Relaxed structures: Pd5AuAs

In Pd5AuAs, one Pd atom in 20 (11-fold site) was replaced by Zn, In or Pt. All runs used one cell of 28 atoms, in which the atoms and the lattice relaxed.

Pd5AuAs (P4/mmm), relaxed in HISS:
{"group": "P4/mmm", "cell": {"a": 3.986, "c": 6.978}, "sites": [["As", "1b", 0, 0, 0.5], ["Au", "1c", 0.5, 0.5, 0], ["Pd", "1a", 0, 0, 0], ["Pd", "4i", 0, 0.5, 0.2932]]}

Pd5AuAs (P4/mmm), relaxed in HSE06:
{"group": "P4/mmm", "cell": {"a": 3.991, "c": 6.991}, "sites": [["As", "1b", 0, 0, 0.5], ["Au", "1c", 0.5, 0.5, 0], ["Pd", "1a", 0, 0, 0], ["Pd", "4i", 0, 0.5, 0.292]]}

Zn substituting for Pd (11-fold site) in Pd5AuAs (P4/mmm), 1 in 20, relaxed in r2SCAN:
28
Lattice="0 7.961 0 -7.9405 0 0 3.9702 -3.9805 7.0865" pbc="T T T"
Pd -3.97 -0.014 0.031
Pd -3.97 3.994 0.031
Au -5.962 5.971 0.033
Au -1.978 5.971 0.033
Zn 0 1.99 1.672
Pd -6.021 0.066 2.07
Pd -1.919 0.066 2.07
Pd -3.97 1.99 2.052
Pd -6.021 3.915 2.07
Pd -1.919 3.915 2.07
Pd -3.97 5.971 2.066
Pd 0 5.971 2.08
As -3.97 0.006 3.536
As -3.97 3.975 3.536
As 0 -0.019 3.603
As 0 4 3.603
Pd -3.97 -1.99 5.013
Pd -1.995 0.014 5.05
Pd 1.995 0.014 5.05
Pd -3.97 1.99 5.032
Pd -1.995 3.966 5.05
Pd 1.995 3.966 5.05
Pd 0 -1.99 5.063
Pd 0 1.99 5.061
Au -1.964 -1.99 7.063
Au 1.964 -1.99 7.063
Pd -3.97 0.009 7.082
Pd -3.97 3.972 7.082

Zn substituting for Pd (11-fold site) in Pd5AuAs (P4/mmm), 1 in 20, relaxed in PBEsol:
28
Lattice="0 7.9041 0 -7.8851 0 0 3.9425 -3.9521 7.0094" pbc="T T T"
Pd -3.943 -0.011 0.028
Pd -3.943 3.963 0.028
Au -5.92 5.928 0.029
Au -1.965 5.928 0.029
Zn 0 1.976 1.678
Pd -5.97 0.056 2.039
Pd -1.915 0.056 2.039
Pd -3.943 1.976 2.023
Pd -5.97 3.896 2.039
Pd -1.915 3.896 2.039
Pd -3.943 5.928 2.034
Pd 0 5.928 2.048
As -3.943 0.004 3.498
As -3.943 3.948 3.498
As 0 -0.016 3.559
As 0 3.968 3.559
Pd -3.943 -1.976 4.969
Pd 0 -1.976 5.012
Pd -1.979 0.013 5.001
Pd 1.979 0.013 5.001
Pd -3.943 1.976 4.983
Pd 0 1.976 5.017
Pd -1.979 3.939 5.001
Pd 1.979 3.939 5.001
Au -1.953 -1.976 6.988
Au 1.953 -1.976 6.988
Pd -3.943 0.011 7.004
Pd -3.943 3.941 7.004

Zn substituting for Pd (11-fold site) in Pd5AuAs (P4/mmm), 1 in 20, relaxed in HISS:
28
Lattice="0 7.9426 0 -7.9115 0 0 3.9557 -3.9713 7.0812" pbc="T T T"
Pd -3.956 3.991 0.028
Au -5.943 5.957 0.026
Au -1.969 5.957 0.026
Pd -3.956 7.923 0.028
Zn 0 1.986 1.685
Pd -6.007 0.071 2.1
Pd -1.905 0.071 2.1
Pd -3.956 1.986 2.078
Pd -6.007 3.901 2.1
Pd -1.905 3.901 2.1
Pd -3.956 5.957 2.09
Pd 0 5.957 2.1
As -3.956 0.005 3.535
As -3.956 3.966 3.535
As 0 -0.052 3.611
As 0 4.023 3.611
Pd -3.956 -1.986 4.983
Pd -1.99 0.012 5.02
Pd 1.99 0.012 5.02
Pd -3.956 1.986 4.996
Pd 0 1.986 4.986
Pd -1.99 3.959 5.02
Pd 1.99 3.959 5.02
Pd 0 -1.986 5.057
Au -1.955 -1.986 7.061
Au 1.955 -1.986 7.061
Pd 3.956 0 7.08
Pd 3.956 3.971 7.08

Zn substituting for Pd (11-fold site) in Pd5AuAs (P4/mmm), 1 in 20, relaxed in HSE06:
28
Lattice="0 7.9539 0 -7.9239 0 0 3.962 -3.977 7.0923" pbc="T T T"
Pd -3.962 3.996 0.028
Au -5.951 5.965 0.026
Au -1.973 5.965 0.026
Pd -3.962 7.935 0.028
Zn 0 1.988 1.69
Pd -6.013 0.065 2.094
Pd -1.911 0.065 2.094
Pd -3.962 1.988 2.073
Pd -6.013 3.912 2.094
Pd -1.911 3.912 2.094
Pd -3.962 5.965 2.084
Pd 0 5.965 2.095
As -3.962 0.004 3.539
As -3.962 3.973 3.539
As 0 -0.047 3.616
As 0 4.024 3.616
Pd -3.962 -1.988 4.999
Pd -1.993 0.013 5.036
Pd 1.993 0.013 5.036
Pd -3.962 1.988 5.01
Pd 0 1.988 5.011
Pd -1.993 3.964 5.036
Pd 1.993 3.964 5.036
Pd 0 -1.988 5.069
Au -1.958 -1.988 7.071
Au 1.958 -1.988 7.071
Pd -3.962 0.005 7.09
Pd -3.962 3.972 7.09

In substituting for Pd (11-fold site) in Pd5AuAs (P4/mmm), 1 in 20, relaxed in r2SCAN:
28
Lattice="0 8.0685 0 -7.9304 0 0 3.9652 -4.0343 7.1072" pbc="T T T"
Pd -3.965 4.073 0.025
Au -5.941 6.051 0.006
Au -1.99 6.051 0.006
Pd -3.965 8.03 0.025
In 0 2.017 1.772
Pd -5.987 0.013 2.071
Pd -1.944 0.013 2.071
Pd -3.965 2.017 2.07
Pd -5.987 4.021 2.071
Pd -1.944 4.021 2.071
Pd -3.965 6.051 2.078
Pd 0 6.051 2.053
As 0 -0.111 3.648
As -3.965 0 3.556
As -3.965 4.035 3.556
As 0 4.145 3.648
Pd -3.965 -2.017 5.034
Pd -3.965 2.017 5.023
Pd 0 2.017 5.007
Pd 0 -2.017 5.129
Pd -1.996 0.019 5.07
Pd 1.996 0.019 5.07
Pd -1.996 4.016 5.07
Pd 1.996 4.016 5.07
Au -1.926 -2.017 7.071
Au 1.926 -2.017 7.071
Pd -3.965 0.039 7.08
Pd -3.965 3.995 7.08

In substituting for Pd (11-fold site) in Pd5AuAs (P4/mmm), 1 in 20, relaxed in PBEsol:
28
Lattice="0 8.007 0 -7.8752 0 0 3.9376 -4.0035 7.0334" pbc="T T T"
Pd -3.938 4.04 0.023
Pd -3.938 7.97 0.023
In 0 2.002 1.786
Pd -5.939 0.005 2.041
Pd -1.936 0.005 2.041
Pd -3.938 2.002 2.041
Pd -5.939 3.999 2.041
Pd -1.936 3.999 2.041
Pd -3.938 6.005 2.048
Pd 0 6.005 2.01
As -3.938 -0.001 3.517
As -3.938 4.004 3.517
As 0 -0.124 3.609
As 0 4.128 3.609
Pd -3.938 -2.002 4.99
Pd -1.98 0.016 5.023
Pd 1.98 0.016 5.023
Pd -3.938 2.002 4.976
Pd 0 2.002 4.95
Pd -1.98 3.987 5.023
Pd 1.98 3.987 5.023
Pd 0 -2.002 5.096
Au -1.923 -2.002 7.005
Au 1.923 -2.002 7.005
Pd -3.938 0.039 7.005
Au -1.958 2.002 7.032
Au 1.958 2.002 7.032
Pd -3.938 3.965 7.005

In substituting for Pd (11-fold site) in Pd5AuAs (P4/mmm), 1 in 20, relaxed in HISS:
28
Lattice="0 8.0519 0 -7.9082 0 0 3.9541 -4.026 7.0865" pbc="T T T"
Pd -3.954 4.068 0.019
Au -5.926 6.039 0.004
Au -1.982 6.039 0.004
Pd -3.954 8.01 0.019
In 0 2.013 1.763
Pd -5.975 0.024 2.097
Pd -1.933 0.024 2.097
Pd -3.954 2.013 2.096
Pd -5.975 4.002 2.097
Pd -1.933 4.002 2.097
Pd -3.954 6.039 2.101
Pd 0 6.039 2.081
As 0 -0.124 3.637
As -3.954 0.001 3.553
As -3.954 4.025 3.553
As 0 4.15 3.637
Pd 0 2.013 4.922
Pd -3.954 -2.013 4.997
Pd -1.99 0.018 5.029
Pd 1.99 0.018 5.029
Pd -3.954 2.013 4.987
Pd -1.99 4.008 5.029
Pd 1.99 4.008 5.029
Pd 0 -2.013 5.09
Au -1.913 -2.013 7.053
Au 1.913 -2.013 7.053
Pd -3.954 0.025 7.07
Pd -3.954 4.001 7.07

In substituting for Pd (11-fold site) in Pd5AuAs (P4/mmm), 1 in 20, relaxed in HSE06:
28
Lattice="0 8.0729 0 -7.9127 0 0 3.9563 -4.0365 7.0968" pbc="T T T"
Pd -3.956 4.079 0.02
Au -5.928 6.055 0.002
Au -1.985 6.055 0.002
Pd -3.956 8.03 0.02
In 0 2.018 1.776
Pd -5.976 0.017 2.091
Pd -1.937 0.017 2.091
Pd -3.956 2.018 2.089
Pd -5.976 4.019 2.091
Pd -1.937 4.019 2.091
Pd -3.956 6.055 2.095
Pd 0 6.055 2.069
As 0 -0.128 3.645
As -3.956 0.001 3.555
As -3.956 4.035 3.555
As 0 4.164 3.645
Pd 0 2.018 4.94
Pd -3.956 -2.018 5.007
Pd -1.992 0.018 5.045
Pd 1.992 0.018 5.045
Pd -3.956 2.018 5
Pd -1.992 4.019 5.045
Pd 1.992 4.019 5.045
Pd 0 -2.018 5.11
Au -1.918 -2.018 7.064
Au 1.918 -2.018 7.064
Pd -3.956 0.027 7.078
Pd -3.956 4.009 7.078

Pt substituting for Pd (11-fold site) in Pd5AuAs (P4/mmm), 1 in 20, relaxed in r2SCAN:
28
Lattice="0 7.9712 0 -8.0062 0 0 4.0031 -3.9856 7.0109" pbc="T T T"
Pd 0 0.002 0.004
Pd 0 3.984 0.004
Au -6.007 5.978 0.004
Au -1.999 5.978 0.004
Pd -5.997 0.005 2.03
Pd -2.009 0.005 2.03
Pd -4.003 1.993 2.033
Pt 0 1.993 2.009
Pd -5.997 3.98 2.03
Pd -2.009 3.98 2.03
Pd -4.003 5.978 2.027
Pd 0 5.978 2.037
As -4.003 -0.002 3.51
As 0 0.016 3.499
As -4.003 3.987 3.51
As 0 3.97 3.499
Pd -4.003 -1.993 4.982
Pd 0 -1.993 4.983
Pd -2.001 0 4.98
Pd 2.001 0 4.98
Pd -4.003 1.993 4.987
Pd 0 1.993 4.996
Pd -2.001 3.985 4.98
Pd 2.001 3.985 4.98
Au -1.993 -1.993 7.003
Au 1.993 -1.993 7.003
Pd 0 0.002 7.009
Pd 0 3.984 7.009

Pt substituting for Pd (11-fold site) in Pd5AuAs (P4/mmm), 1 in 20, relaxed in PBEsol:
28
Lattice="0 7.9122 0 -7.941 0 0 3.9705 -3.9561 6.9484" pbc="T T T"
Pd 0 0 0.002
Pd 0 3.956 0.002
Au -5.957 5.934 0.003
Au -1.984 5.934 0.003
Pd -5.95 0.004 2.006
Pd -1.991 0.004 2.006
Pd -3.971 1.978 2.007
Pt 0 1.978 1.982
Pd -5.95 3.952 2.006
Pd -1.991 3.952 2.006
Pd -3.971 5.934 2.003
Pd 0 5.934 2.01
As -3.971 -0.001 3.478
As 0 0.008 3.472
As 0 3.948 3.472
As -3.971 3.957 3.478
Pd -3.971 -1.978 4.944
Pd 0 -1.978 4.948
Pd -1.985 0.001 4.943
Pd 1.985 0.001 4.943
Pd -3.971 1.978 4.948
Pd -1.985 3.955 4.943
Pd 1.985 3.955 4.943
Pd 0 1.978 4.952
Au -1.977 -1.978 6.941
Au 1.977 -1.978 6.941
Pd 0 0.003 6.947
Pd 0 3.953 6.947

Pt substituting for Pd (11-fold site) in Pd5AuAs (P4/mmm), 1 in 20, relaxed in HISS:
28
Lattice="0 7.9511 0 -7.9889 0 0 3.9945 -3.9756 6.9843" pbc="T T T"
Pd 0 0.003 0.007
Pd 0 3.972 0.007
Au -5.992 5.963 0.003
Au -1.997 5.963 0.003
Pd -5.982 0.007 2.048
Pd -2.007 0.007 2.048
Pt 0 1.988 2.031
Pd -5.982 3.969 2.048
Pd -2.007 3.969 2.048
Pd -3.994 5.963 2.048
Pd -3.994 1.988 2.052
Pd 0 5.963 2.053
As -3.994 -0.002 3.499
As 0 0.02 3.481
As -3.994 3.978 3.499
As 0 3.956 3.481
Pd -3.994 -1.988 4.939
Pd 0 -1.988 4.934
Pd -1.996 0 4.934
Pd 1.996 0 4.934
Pd -3.994 1.988 4.942
Pd 0 1.988 4.949
Pd -1.996 3.976 4.934
Pd 1.996 3.976 4.934
Au -1.992 -1.988 6.981
Au 1.992 -1.988 6.981
Pd 0 0 6.982
Pd 0 3.975 6.982

Pt substituting for Pd (11-fold site) in Pd5AuAs (P4/mmm), 1 in 20, relaxed in HSE06:
28
Lattice="0 7.9645 0 -7.9975 0 0 3.9987 -3.9822 6.9972" pbc="T T T"
Pd 0 0.002 0.005
Pd 0 3.98 0.005
Au -5.999 5.973 0.004
Au -1.998 5.973 0.004
Pd -5.99 0.006 2.044
Pd -2.008 0.006 2.044
Pd -3.999 1.991 2.047
Pt 0 1.991 2.023
Pd -5.99 3.976 2.044
Pd -2.008 3.976 2.044
Pd -3.999 5.973 2.043
Pd 0 5.973 2.05
As -3.999 -0.002 3.504
As 0 0.016 3.491
As -3.999 3.984 3.504
As 0 3.967 3.491
Pd -3.999 -1.991 4.954
Pd 0 -1.991 4.954
Pd -1.999 0 4.952
Pd 1.999 0 4.952
Pd -3.999 1.991 4.958
Pd 0 1.991 4.964
Pd -1.999 3.982 4.952
Pd 1.999 3.982 4.952
Au -1.993 -1.991 6.992
Au 1.993 -1.991 6.992
Pd 0 0.001 6.995
Pd 0 3.981 6.995
